Relaxed structures from a DFT study of one HCl molecule in amorphous SiO2 of low density

They can include metastable forms, forms that only their symmetry keeps from distorting, and reference structures, such as a clean host or a free molecule. Many lattices were held, and may come from another functional. Learned potentials proposed many of the starting structures, and made any amorphous part.

A cell of the film with one added HCl (1 Cl, 1 H, 72 O and 36 Si atoms), relaxed in r2SCAN+rVV10:
110
Lattice="12.4494 0.5335 -0.5064 0.535 12.3085 0.1234 -0.499 0.114 12.1183" pbc="T T T"
O 7.377 6.507 -0.152
O 11.594 1.906 -0.054
Si 7.769 3.302 0.039
Si 11.558 10.507 0.01
Si 4.259 9.189 0.052
Si 10.768 3.215 0.394
O 11.159 6.361 0.617
O 9.196 2.833 0.663
Si 6.324 5.668 0.771
O 2.889 9.672 0.759
O 10.336 10.071 0.972
O 6.943 4.207 1.103
Si 2.036 6.291 1.242
O 1.187 7.673 1.238
O 5.158 8.579 1.254
O 0.413 10.146 1.468
O 11.479 3.971 1.655
Si 1.665 9.162 1.672
Si 11.987 5.521 1.755
O 1.129 5.135 1.917
O 3.412 6.613 2.046
O 6.009 6.356 2.204
Si 4.799 7.419 2.34
Si 10.262 9.865 2.573
O 11.229 8.655 3.03
O 8.712 9.589 2.993
O 11.7 6.104 3.23
O 2.115 9.102 3.213
O 10.76 11.203 3.368
O 4.608 8.135 3.766
O 6.606 10.892 4.027
Si 11.661 7.493 4.064
O 3.934 10.667 4.103
Si 3.392 9.136 4.195
Si 7.936 10.025 4.347
O 9.504 0.932 4.781
Si 5.243 11.231 4.847
Si 10.363 11.659 4.871
O 4.672 0.518 5.025
O 0.663 7.239 5.221
O 10.557 7.437 5.248
O 7.502 8.754 5.231
O 8.984 10.884 5.259
O 7.007 1.645 5.521
O 2.903 8.627 5.633
O 9.007 3.321 5.732
Si 8.595 1.758 5.82
O 11.53 11.292 5.917
Si 5.592 1.22 6.172
Si 1.669 7.864 6.33
O 5.213 10.445 6.272
O 4.826 2.497 6.794
O 7.527 5.277 6.78
Si 10.197 7.027 6.768
Si 7.453 8.479 6.824
Si 8.855 4.393 6.929
O 10.09 5.417 6.896
O 6.208 7.468 7.088
Si 12.451 10.792 7.13
O 2.26 6.647 7.229
O 8.86 7.793 7.247
O 0.905 9.001 7.181
O 8.89 1.208 7.329
O 6.407 12.41 7.453
O 5.159 5.018 7.624
Si 5.98 10.85 7.64
Si 6.418 5.994 7.71
O 7.238 9.826 7.718
O 11.394 7.42 7.759
Si 4.478 3.587 7.938
O 2.91 4.028 7.893
O 0.927 11.475 8.225
O 8.736 3.597 8.335
Si 2.39 5.497 8.363
O 11.569 10.266 8.402
Si 8.642 2.018 8.72
O 5.008 10.719 8.913
O 0.905 5.253 8.971
O 7.189 1.612 9.29
O 6.812 6.252 9.257
O 4.956 2.987 9.37
Si -0.111 6.401 9.473
O 3.343 6.003 9.572
Si 12.364 9.694 9.709
O 9.794 1.735 9.783
Si 1.356 11.659 9.797
O 0.65 7.753 9.925
O 2.917 12.058 9.907
Si 5.819 1.829 10.132
O 11.595 6.349 10.239
Si 4.444 11.561 10.178
O 4.896 0.511 10.28
O -0.156 0.391 10.443
H 1.24 3.684 10.463
O 1.11 10.216 10.518
Si 7.56 5.97 10.64
O 9.053 6.569 10.563
Si 10.9 1.089 10.75
O 7.557 4.361 10.864
O 11.338 9.533 10.952
Si 3.345 6.458 11.111
O 3.528 8.073 11.137
Si 10.399 5.972 11.21
Cl 1.877 2.895 11.256
O 10.325 4.36 11.263
O 10.792 12.008 11.374
O 4.453 10.564 11.453
O 6.304 2.229 11.633
O 1.951 6.035 11.84
O 4.507 5.692 11.945

A cell of the film with one added HCl (1 Cl, 1 H, 72 O and 36 Si atoms), relaxed in r2SCAN+rVV10:
110
Lattice="12.5069 0.0057 0.1266 0.0006 11.9632 -0.1631 0.1262 -0.1593 12.4645" pbc="T T T"
O 10.314 1.172 0.104
Si 12.255 10.349 0.185
O 6.236 5.525 0.261
O 3.652 3.174 0.635
Si 6.98 1.169 0.682
Si 3.833 1.57 0.725
Si 7.494 6.393 0.795
O 0.582 11.531 0.809
O 5.395 1.221 1.108
O 3.287 5.664 1.147
Si 2.489 7.08 1.127
Si 12.111 5.75 1.198
O 0.908 6.703 1.207
O 11.25 9.568 1.188
O 8.552 5.433 1.551
Si 9.773 1.109 1.65
O 2.816 0.936 1.79
O 8.156 1.332 1.783
O 7.053 7.564 1.837
O 10.88 6.555 1.869
O 12.26 4.341 1.995
Si 1.6 11.915 2.019
O 10.142 11.671 2.219
O 2.975 8.006 2.345
O 10.529 2.305 2.398
Si 10.286 10.065 2.401
O 8.8 9.419 2.462
H 4.631 5.332 2.605
O 2.241 10.543 2.566
Si 9.625 5.907 2.681
Si 11.273 3.574 3.034
Si 7.917 8.191 3.064
O 0.752 0.724 3.312
Si 2.414 9.148 3.347
O 10.154 4.644 3.534
Cl 5.391 5.071 3.616
O 8.946 7.041 3.604
O 11.046 9.594 3.738
O 0.984 8.615 3.857
O 12.189 3.065 4.243
O 6.935 8.597 4.273
Si 0.333 1.656 4.552
O 3.41 9.367 4.584
Si 12.165 9.073 4.763
O 11.74 0.872 5.543
O 1.6 2.011 5.481
O 11.67 7.8 5.623
O 12.514 10.325 5.749
Si 6.799 8.937 5.849
O 9.975 10.993 5.817
O 7.418 10.424 6.063
Si 3.736 9.505 6.155
Si 11.466 11.486 6.191
O 5.261 8.99 6.334
O 3.493 11.037 6.639
O 7.681 7.895 6.757
Si 8.755 10.842 6.849
Si 1.758 2.435 7.031
O 2.743 8.594 7.032
O 1.862 4.025 7.213
Si 11.721 7.261 7.151
O 12.303 5.744 7.263
O 3.044 1.6 7.561
O 10.198 7.288 7.676
O 8.578 0.283 7.768
O 11.55 11.758 7.787
O 0.466 1.996 7.918
Si 8.823 8.097 7.915
O 0.251 8.187 7.894
O 9.137 9.69 7.934
Si 3.01 0.036 8.007
Si 1.049 5.166 8.011
O 2.105 6.375 8.232
Si 1.848 7.979 8.21
O 1.516 11.677 8.417
Si 0.151 0.604 8.683
O 4.005 11.793 9.07
Si 8.391 0.458 9.35
O 8.295 7.626 9.352
O 0.505 4.605 9.453
O 7.928 1.987 9.559
O 2.292 8.632 9.64
O 7.295 11.325 9.669
O 9.697 0.149 10.211
O 12.136 0.935 10.313
O 5.477 1.642 10.392
O 6.63 4.096 10.377
O 6.118 6.707 10.479
Si 4.54 0.337 10.636
Si 6.824 2.517 10.599
O 0.976 6.763 10.746
Si 7.455 7.618 10.709
Si 0.693 5.19 10.946
Si 1.807 8.091 11.094
Si 6.802 10.687 11.076
O 5.224 10.988 11.136
Si 10.934 0.275 11.209
O 4.302 4.854 11.206
Si 5.852 5.269 11.177
O 7.089 9.122 11.156
O 11.469 10.782 11.464
O 3.472 0.815 11.749
O 1.864 4.373 11.735
O 8.276 6.928 11.931
O 0.911 9.173 11.853
O 7.335 2.233 12.107
O 11.945 5.182 12.105
O 2.949 7.66 12.171
O 7.454 11.522 12.306
Si 3.33 4.394 12.412

A cell of the film with one added HCl (1 Cl, 1 H, 72 O and 36 Si atoms), relaxed in r2SCAN+rVV10:
110
Lattice="12.5069 0.0057 0.1266 0.0006 11.9632 -0.1631 0.1262 -0.1593 12.4645" pbc="T T T"
O 10.333 1.179 0.105
Si 12.267 10.349 0.18
O 6.262 5.516 0.268
O 3.654 3.179 0.646
Si 6.992 1.176 0.68
Si 3.843 1.575 0.725
Si 7.511 6.394 0.803
O 0.596 11.533 0.8
O 5.408 1.232 1.109
Si 2.492 7.093 1.113
O 3.274 5.669 1.152
Si 12.123 5.756 1.193
O 0.909 6.723 1.193
O 11.262 9.571 1.187
Si 9.789 1.118 1.649
O 8.562 5.432 1.566
O 2.83 0.932 1.788
O 8.171 1.346 1.779
O 10.889 6.56 1.861
O 7.057 7.545 1.863
O 12.278 4.351 1.996
Si 1.607 11.919 2.015
O 10.149 11.675 2.216
O 2.982 8.029 2.321
O 10.546 2.314 2.399
Si 10.297 10.069 2.397
O 8.809 9.419 2.455
O 2.24 10.551 2.575
Si 9.646 5.911 2.686
Si 11.295 3.58 3.037
H 3.394 5.215 3.129
Si 7.936 8.193 3.072
O 0.755 0.736 3.298
Si 2.419 9.149 3.343
O 10.176 4.651 3.539
O 8.969 7.046 3.611
O 11.052 9.594 3.736
O 0.99 8.612 3.852
O 12.204 3.069 4.249
O 6.955 8.593 4.284
Cl 3.082 5.126 4.377
Si 0.343 1.656 4.55
O 3.42 9.368 4.576
Si 12.172 9.069 4.758
O 11.746 0.868 5.533
O 1.611 1.99 5.484
O 11.671 7.796 5.616
O 12.52 10.321 5.746
O 9.981 10.991 5.816
Si 6.808 8.935 5.86
Si 3.743 9.498 6.148
O 7.423 10.422 6.075
Si 11.473 11.483 6.186
O 5.267 8.977 6.33
O 3.508 11.03 6.639
O 7.686 7.895 6.773
Si 8.766 10.84 6.854
Si 1.771 2.427 7.03
O 2.746 8.59 7.021
Si 11.726 7.253 7.143
O 1.872 4.018 7.212
O 12.307 5.735 7.255
O 3.057 1.595 7.561
O 10.204 7.282 7.673
O 8.59 0.283 7.769
O 11.558 11.757 7.782
O 0.478 1.991 7.918
Si 8.835 8.096 7.923
O 0.254 8.18 7.885
O 9.151 9.688 7.938
Si 3.021 0.03 8.005
Si 1.054 5.16 8.004
O 2.11 6.37 8.222
Si 1.852 7.973 8.197
O 1.526 11.669 8.409
Si 0.163 0.599 8.679
O 4.012 11.788 9.072
Si 8.403 0.463 9.351
O 0.509 4.602 9.447
O 8.313 7.627 9.364
O 7.938 1.993 9.554
O 2.296 8.631 9.627
O 7.31 11.33 9.672
O 9.71 0.162 10.213
O 12.153 0.93 10.311
O 5.487 1.644 10.383
O 6.636 4.1 10.374
O 6.137 6.711 10.494
Si 4.55 0.341 10.633
Si 6.832 2.522 10.593
O 0.98 6.762 10.736
Si 7.471 7.625 10.72
Si 0.701 5.188 10.94
Si 1.813 8.09 11.08
Si 6.814 10.693 11.079
O 5.237 10.996 11.139
Si 10.948 0.278 11.209
O 4.316 4.861 11.221
Si 5.867 5.271 11.186
O 7.101 9.128 11.161
O 11.474 10.781 11.463
O 3.485 0.824 11.746
O 1.876 4.372 11.726
O 0.919 9.172 11.844
O 8.293 6.943 11.949
O 7.344 2.238 12.102
O 11.957 5.179 12.103
O 2.96 7.658 12.152
O 7.466 11.527 12.31
Si 3.335 4.399 12.419

A cell of the film with one added HCl (1 Cl, 1 H, 72 O and 36 Si atoms), relaxed in r2SCAN+rVV10:
110
Lattice="12.5069 0.0057 0.1266 0.0006 11.9632 -0.1631 0.1262 -0.1593 12.4645" pbc="T T T"
O 10.321 1.187 0.108
Si 12.249 10.342 0.177
O 6.24 5.514 0.267
O 3.649 3.16 0.622
Si 6.982 1.172 0.677
Si 3.833 1.56 0.715
Si 7.491 6.385 0.803
O 0.589 11.513 0.804
O 5.397 1.218 1.102
O 3.253 5.652 1.133
Si 2.489 7.072 1.131
Si 12.11 5.759 1.19
O 0.896 6.723 1.199
O 11.242 9.566 1.182
O 8.543 5.424 1.57
Si 9.773 1.116 1.651
O 2.821 0.921 1.784
O 8.156 1.343 1.781
O 10.87 6.555 1.856
O 7.047 7.543 1.862
O 12.26 4.348 1.986
Si 1.603 11.904 2.016
O 10.137 11.673 2.213
O 10.53 2.309 2.406
O 2.97 7.997 2.352
Si 10.284 10.067 2.397
O 8.799 9.416 2.465
O 2.238 10.536 2.577
Si 9.629 5.906 2.684
Si 11.281 3.578 3.031
Si 7.922 8.188 3.074
O 0.753 0.721 3.304
Si 2.413 9.138 3.351
O 10.167 4.65 3.54
O 8.956 7.042 3.612
O 11.051 9.604 3.734
O 0.983 8.608 3.868
O 12.204 3.067 4.235
O 6.94 8.589 4.285
Si 0.339 1.655 4.545
O 3.412 9.356 4.588
Si 12.164 9.081 4.763
O 11.745 0.876 5.541
O 1.608 2.007 5.477
O 11.658 7.815 5.63
O 12.522 10.331 5.749
O 9.985 10.99 5.824
Si 6.806 8.937 5.861
O 7.43 10.424 6.066
Si 3.741 9.503 6.156
Si 11.473 11.491 6.194
O 5.269 9.008 6.341
O 3.478 11.032 6.637
O 7.691 7.9 6.767
Si 8.764 10.841 6.857
Si 1.765 2.431 7.027
O 2.757 8.578 7.034
O 1.858 4.025 7.205
Si 11.715 7.267 7.152
O 12.298 5.748 7.25
Cl 5.129 5.487 7.361
O 3.049 1.599 7.559
H 3.92 5.806 7.684
O 10.2 7.29 7.692
O 8.588 0.287 7.768
O 11.559 11.763 7.789
O 0.473 1.998 7.917
Si 8.824 8.099 7.931
O 0.256 8.178 7.9
O 9.143 9.692 7.947
Si 3.014 0.035 8.008
Si 1.03 5.156 8.001
O 2.112 6.363 8.208
Si 1.851 7.98 8.21
O 1.523 11.682 8.427
Si 0.158 0.609 8.688
O 4.018 11.787 9.061
Si 8.395 0.47 9.348
O 0.491 4.605 9.442
O 8.297 7.621 9.366
O 7.919 1.996 9.548
O 2.304 8.62 9.64
O 7.308 11.329 9.669
O 9.703 0.178 10.211
O 12.145 0.943 10.317
O 5.474 1.644 10.393
O 6.631 4.104 10.383
O 6.115 6.722 10.511
Si 4.547 0.332 10.631
Si 6.82 2.525 10.595
O 1.013 6.741 10.734
Si 7.46 7.62 10.725
Si 0.701 5.175 10.943
Si 1.814 8.084 11.097
Si 6.816 10.69 11.076
O 5.237 10.986 11.13
Si 10.937 0.289 11.212
O 4.297 4.856 11.207
Si 5.847 5.272 11.182
O 7.109 9.128 11.165
O 11.461 10.792 11.466
O 3.472 0.795 11.742
O 1.862 4.335 11.713
O 0.883 9.158 11.824
O 8.282 6.933 11.952
O 7.339 2.232 12.099
O 11.95 5.188 12.097
O 2.949 7.682 12.186
O 7.465 11.524 12.307
Si 3.324 4.386 12.412

A cell of the film with one added HCl (1 Cl, 1 H, 72 O and 36 Si atoms), relaxed in r2SCAN+rVV10:
110
Lattice="12.5069 0.0057 0.1266 0.0006 11.9632 -0.1631 0.1262 -0.1593 12.4645" pbc="T T T"
O 10.298 1.193 0.107
O 6.273 5.494 0.225
Si 12.258 10.346 0.221
O 3.695 3.189 0.548
Si 6.964 1.176 0.688
Si 3.829 1.591 0.703
Si 7.512 6.365 0.786
O 0.582 11.526 0.853
O 5.38 1.214 1.118
O 3.287 5.67 1.122
Si 2.496 7.076 1.13
Si 12.121 5.753 1.195
O 0.908 6.711 1.197
O 11.268 9.548 1.226
O 8.565 5.405 1.556
Si 9.758 1.101 1.651
O 2.776 1.034 1.779
O 8.145 1.353 1.785
O 10.889 6.545 1.881
O 7.037 7.498 1.858
O 12.257 4.324 1.968
Si 1.632 -0.026 2.189
O 10.102 11.646 2.195
O 2.974 8.024 2.336
O 10.548 2.262 2.433
O 8.774 9.38 2.423
Si 10.257 10.042 2.399
O 2.378 10.602 2.53
Si 9.639 5.888 2.684
Si 11.287 3.555 3.016
Si 7.913 8.157 3.062
Si 2.428 9.191 3.309
O 0.786 0.687 3.364
O 10.171 4.62 3.534
O 8.948 7.014 3.61
O 0.94 8.766 3.739
O 10.955 9.585 3.774
O 12.256 3.081 4.214
O 6.943 8.568 4.281
Cl 1.964 5.575 4.365
H 1.114 4.611 4.461
Si 0.361 1.657 4.569
O 3.379 9.348 4.59
Si 12.149 9.109 4.736
O 1.612 2.04 5.51
O 11.738 0.921 5.559
O 11.748 7.802 5.593
O 12.478 10.356 5.736
O 9.948 11.066 5.795
Si 6.799 8.932 5.853
O 7.412 10.423 6.052
Si 3.728 9.496 6.153
Si 11.443 11.522 6.187
O 5.257 8.988 6.32
O 3.484 11.03 6.633
O 7.674 7.903 6.78
Si 8.745 10.86 6.835
O 2.754 8.587 7.047
Si 1.768 2.429 7.073
Si 11.751 7.264 7.122
O 12.318 5.741 7.249
O 1.88 4.013 7.268
O 3.046 1.578 7.591
O 10.215 7.302 7.616
O 8.552 0.286 7.777
O 11.53 11.772 7.786
O 0.468 1.986 7.942
Si 8.85 8.11 7.904
O 0.258 8.187 7.893
O 9.163 9.702 7.9
Si 3 0.008 8.018
Si 1.052 5.172 8.022
Si 1.852 7.98 8.222
O 2.11 6.377 8.252
O 1.5 11.652 8.411
Si 0.143 0.589 8.693
O 3.989 11.74 9.082
Si 8.389 0.441 9.363
O 8.368 7.653 9.366
O 0.474 4.625 9.454
O 7.93 1.968 9.584
O 2.29 8.644 9.649
O 7.302 11.3 9.678
O 9.701 0.129 10.216
O 12.137 0.909 10.328
O 6.6 4.071 10.343
O 5.472 1.599 10.383
O 6.185 6.701 10.454
Si 4.537 0.294 10.641
Si 6.803 2.5 10.597
O 0.965 6.781 10.75
Si 7.51 7.618 10.714
Si 0.69 5.206 10.945
Si 5.867 5.27 11.146
Si 1.806 8.103 11.104
Si 6.813 10.672 11.091
O 5.231 10.952 11.143
Si 10.926 0.27 11.227
O 4.304 4.915 11.173
O 7.126 9.112 11.181
O 11.447 10.785 11.521
O 1.872 4.383 11.707
O 3.471 0.774 11.753
O 8.315 6.928 11.949
O 0.911 9.193 11.858
O 7.301 2.244 12.115
O 11.944 5.189 12.105
O 2.947 7.675 12.176
O 7.452 11.531 12.312
Si 3.343 4.427 12.382

A cell of the film with one added HCl (1 Cl, 1 H, 72 O and 36 Si atoms), relaxed in r2SCAN+rVV10:
110
Lattice="12.5069 0.0057 0.1266 0.0006 11.9632 -0.1631 0.1262 -0.1593 12.4645" pbc="T T T"
Si 3.254 4.546 -0.012
O 10.338 1.169 0.134
Si 12.287 10.332 0.219
O 6.318 5.455 0.253
O 3.734 3.146 0.608
Si 6.997 1.141 0.708
Si 3.862 1.544 0.762
Si 7.552 6.333 0.816
O 0.625 11.504 0.852
O 5.418 1.176 1.158
O 3.305 5.635 1.191
Si 12.161 5.735 1.217
O 0.946 6.692 1.236
Si 2.538 7.056 1.178
O 11.289 9.542 1.226
O 8.607 5.373 1.583
Si 9.795 1.085 1.676
O 2.823 0.979 1.849
O 8.179 1.324 1.801
O 10.918 6.524 1.878
O 7.082 7.468 1.89
O 12.291 4.302 1.97
Si 1.652 11.894 2.054
O 10.141 11.633 2.231
O 10.57 2.259 2.446
O 3.008 7.971 2.41
Si 10.302 10.028 2.425
O 8.821 9.361 2.473
O 2.352 10.533 2.557
Si 9.682 5.863 2.707
Si 11.337 3.534 3.041
Si 7.955 8.13 3.095
O 0.797 0.642 3.382
Si 2.461 9.149 3.371
O 10.231 4.61 3.561
O 8.998 6.991 3.634
O 11.039 9.561 3.779
O 1.006 8.674 3.862
O 12.303 3.046 4.22
O 6.976 8.521 4.314
Si 0.398 1.634 4.583
O 3.442 9.36 4.621
Si 12.188 9.085 4.793
O 1.66 1.976 5.525
O 11.766 0.911 5.576
O 11.746 7.799 5.662
O 12.512 10.348 5.774
O 9.98 11.047 5.798
Si 6.835 8.891 5.886
O 7.452 10.38 6.069
Si 3.774 9.49 6.191
Si 11.469 11.517 6.204
O 5.295 8.956 6.363
O 3.537 11.022 6.676
O 7.712 7.864 6.815
Si 8.786 10.823 6.847
Si 1.806 2.411 7.076
O 2.775 8.587 7.068
O 1.929 4.003 7.236
Si 11.777 7.24 7.184
O 12.37 5.725 7.282
O 3.079 1.568 7.629
O 10.247 7.251 7.688
O 8.577 0.238 7.799
O 11.536 11.783 7.802
Si 8.886 8.078 7.941
O 9.226 9.664 7.9
O 0.501 1.994 7.953
Si 1.117 5.149 8.029
O 0.295 8.16 7.951
Si 3.017 -0.004 8.05
O 2.169 6.361 8.254
Si 1.896 7.964 8.253
O 1.503 11.646 8.407
Si 0.156 0.599 8.7
O 3.963 11.703 9.142
Si 8.392 0.398 9.382
O 8.386 7.667 9.406
O 0.59 4.586 9.476
O 7.872 1.907 9.567
O 2.352 8.617 9.681
O 7.33 11.232 9.704
Cl 9.723 4.408 10.132
O 9.708 0.135 10.246
O 12.153 0.916 10.336
O 5.454 1.551 10.441
O 6.545 4.012 10.357
O 6.223 6.656 10.484
Si 6.79 2.451 10.617
Si 4.53 0.245 10.696
O 1.076 6.734 10.784
Si 7.537 7.587 10.753
Si 0.784 5.166 10.966
H 10.458 4.861 11.094
Si 1.869 8.085 11.141
Si 6.829 10.628 11.123
Si 10.95 0.265 11.238
O 4.314 4.918 11.245
Si 5.888 5.234 11.181
O 7.127 9.068 11.24
O 5.246 10.905 11.176
O 11.489 10.777 11.513
O 3.478 0.719 11.825
O 1.905 4.321 11.782
O 0.928 9.154 11.865
O 8.354 6.908 11.987
O 7.323 2.201 12.124
O 12.003 5.187 12.106
O 2.995 7.679 12.241
O 7.474 11.494 12.336

A cell of the film with one added HCl (1 Cl, 1 H, 72 O and 36 Si atoms), relaxed in r2SCAN+rVV10:
110
Lattice="12.5069 0.0057 0.1266 0.0006 11.9632 -0.1631 0.1262 -0.1593 12.4645" pbc="T T T"
Si 3.392 4.641 0.022
O 6.53 5.499 0.138
Si 12.204 10.34 0.324
Si 6.909 1.127 0.605
Si 3.802 1.639 0.612
Si 7.65 6.53 0.663
O 3.556 3.232 0.801
O 5.344 1.257 1.022
H 0.364 2.972 0.95
O 3.593 5.808 1.149
O 10.997 9.627 1.141
O 0.43 11.442 1.12
Si 2.633 7.114 1.159
O 8.827 5.692 1.373
O 2.868 0.696 1.504
Si 12.274 5.699 1.508
O 1.127 6.55 1.455
Si 9.662 1.044 1.587
O 8.043 1.191 1.753
O 7.054 7.57 1.768
O 10.358 2.4 2.104
Si 1.611 0.031 2.239
O 11.116 6.595 2.201
O 12.27 4.269 2.328
O 2.995 8.238 2.257
O 10.11 11.73 2.341
O 8.644 9.526 2.524
Si 10.16 10.101 2.451
Si 9.682 6.017 2.71
O 2.169 10.735 2.927
Si 7.821 8.222 3.043
O 0.989 1.22 3.144
Si 11.015 3.497 3.072
Si 2.333 9.195 3.388
O 9.943 4.632 3.504
O 8.9 7.116 3.592
O 0.881 8.573 3.722
O 10.92 9.465 3.73
O 6.772 8.54 4.225
O 11.582 2.744 4.361
Si 0.338 1.777 4.501
Si 12.058 8.864 4.703
O 3.262 9.169 4.696
O 1.381 2.628 5.382
O 12.361 0.523 5.475
O 11.683 7.516 5.528
O 9.999 11.298 5.586
Si 6.742 8.996 5.782
O 12.319 9.999 5.833
O 7.473 10.451 5.843
Si 11.536 11.382 6.101
Si 3.654 9.482 6.222
O 5.236 9.135 6.346
Si 8.809 10.92 6.612
O 3.309 11.025 6.577
O 7.618 7.956 6.695
Si 1.612 2.6 6.979
Si 11.68 7.166 7.126
O 2.782 8.586 7.237
O 2.853 1.606 7.25
O 12.258 5.674 7.428
O 1.891 4.084 7.506
O 10.132 7.234 7.594
O 9.316 9.701 7.567
O 8.554 0.237 7.709
O 11.493 11.747 7.673
O 0.313 2.062 7.808
O 0.179 8.171 7.819
Si 8.828 8.169 7.776
Si 2.871 0.117 7.879
Si 0.991 5.189 8.251
Si 1.734 8.026 8.318
O 1.422 11.792 8.404
O 2.002 6.434 8.477
Si 12.526 0.672 8.709
O 3.952 0.08 9.041
Si 8.44 0.246 9.311
O 8.276 7.924 9.263
O 7.221 11.208 9.532
O 8.225 1.806 9.68
O 0.435 4.629 9.684
O 2.02 8.742 9.76
O 9.682 11.627 9.988
O 5.678 1.655 10.143
O 11.885 0.964 10.165
O 6.899 4.043 10.251
O 6.242 6.593 10.335
Si 4.554 0.53 10.434
Si 7.025 2.462 10.526
Si 7.407 7.707 10.587
O 0.721 6.859 10.916
Si 6.621 10.683 10.946
O 5.073 11.117 10.957
Si 10.874 0.111 11.134
Si 6.08 5.165 11.091
O 6.752 9.098 11.067
Si 0.704 5.258 11.151
Si 1.675 8.116 11.219
O 4.573 4.639 11.267
O 11.73 10.795 11.431
O 3.557 1.175 11.519
O 2.085 4.682 11.767
O 8.326 7.172 11.82
O 7.329 2.231 12.096
O 2.919 7.594 12.124
O 0.936 9.128 12.212
O 7.315 11.498 12.166
Cl 0.635 2.092 12.351
O 12.08 5.095 12.435
O 10.223 0.75 12.482

A cell of the film with one added HCl (1 Cl, 1 H, 72 O and 36 Si atoms), relaxed in r2SCAN+rVV10:
110
Lattice="12.318 -0.1508 -0.2036 -0.1481 12.188 0.2682 -0.2065 0.2695 12.4608" pbc="T T T"
O 3.638 2.731 0.297
O 5.877 11.707 0.29
Si 11.79 1.926 0.433
O 5.243 9.151 0.434
O 9.286 11.212 0.505
Si 12.049 7.129 0.594
O 1.077 2.344 0.732
O 6.141 1.988 0.827
O 10.888 3.182 0.836
O 3.437 11.031 0.833
Si 5.069 3.222 0.863
Si 10.45 4.707 1.017
O 11.818 5.584 1.024
Si 4.283 7.989 1.038
Si 10.815 11.35 1.054
O 11.31 0.66 1.341
O 5.179 6.959 1.864
O 3.236 8.729 2.049
O -0.022 8.104 2.138
O 1.247 10.444 2.137
Si 2.845 10.309 2.154
O 11.051 10.258 2.215
O 4.954 3.676 2.391
O 9.614 4.832 2.385
H 6.53 0.999 2.458
O 7.564 6.508 2.846
Si 0.064 9.559 2.79
Si 6.023 6.874 3.23
Si 8.423 5.222 3.375
Cl 6.751 0.206 3.453
O 7.372 3.982 3.54
O 3.386 10.981 3.512
Si 5.753 4.067 3.741
O 5.429 5.623 4.096
O 5.928 8.243 4.092
O 0.354 9.27 4.343
O 3.516 1.014 4.667
O 9.085 5.64 4.791
O 5.253 3.083 4.892
Si 3.088 11.615 4.971
O 1.546 11.31 5.44
Si 4.285 2.049 5.645
O 9.959 8.07 5.594
Si 6.344 8.499 5.649
Si 0.965 9.81 5.737
Si 8.964 6.798 5.893
O 7.07 9.932 5.862
O 7.421 7.33 6.004
O 4.034 10.854 6.057
O 2.254 8.959 6.297
O 3.175 2.927 6.449
O 4.973 8.461 6.543
O 9.589 10.548 6.456
O 7.686 0.135 6.636
O 5.187 1.143 6.624
O 12.039 9.58 6.564
Si 10.471 9.193 6.676
Si 3.723 9.464 6.849
Si 8.04 10.772 6.862
O 9.426 6.185 7.332
Si 6.425 0.669 7.517
Si 2.896 3.04 8.033
O 10.175 8.541 8.143
O 3.629 9.698 8.445
O 7.913 10.21 8.383
O 1.888 1.861 8.472
O 6.81 1.932 8.475
O 2.257 4.457 8.528
Si 9.378 7.193 8.603
O 4.326 2.837 8.747
O 5.82 11.623 8.77
O 7.787 7.397 8.876
Si 5.751 2.667 9.458
Si 6.777 10.517 9.492
O 2.179 11.604 9.526
Si 1.607 0.798 9.644
O 0.025 0.446 9.665
Si 3.06 10.299 9.83
O 6.126 9.098 9.921
O 6.316 4.101 9.962
O 10.007 6.67 9.996
Si 2.376 5.023 10.05
O 1.859 6.542 10.217
Si 6.957 7.747 10.216
O 3.923 5.017 10.43
O 9.638 12.266 10.474
O 5.91 6.624 10.648
O 2.189 9.147 10.563
Si 11.309 0.354 10.674
O 5.441 1.752 10.761
Si 5.441 5.124 10.883
O 4.208 10.82 10.852
O 7.411 11.058 10.867
O 2.066 1.423 11.085
O 1.625 4.026 11.089
O 11.313 1.843 11.33
Si 2.036 7.727 11.312
O 8.067 7.823 11.406
Si 9.452 6.987 11.5
Si 8.462 12.042 11.571
O 7.846 1.239 11.693
Si 2.005 2.754 12.035
Si 6.272 1.266 12.053
O 11.521 11.478 12.146
O 0.741 7.742 12.246
O 9.309 5.561 12.273
O 3.316 7.481 12.294
O 10.496 7.914 12.312
O 5.501 4.688 12.439
Si 4.545 10.89 12.425
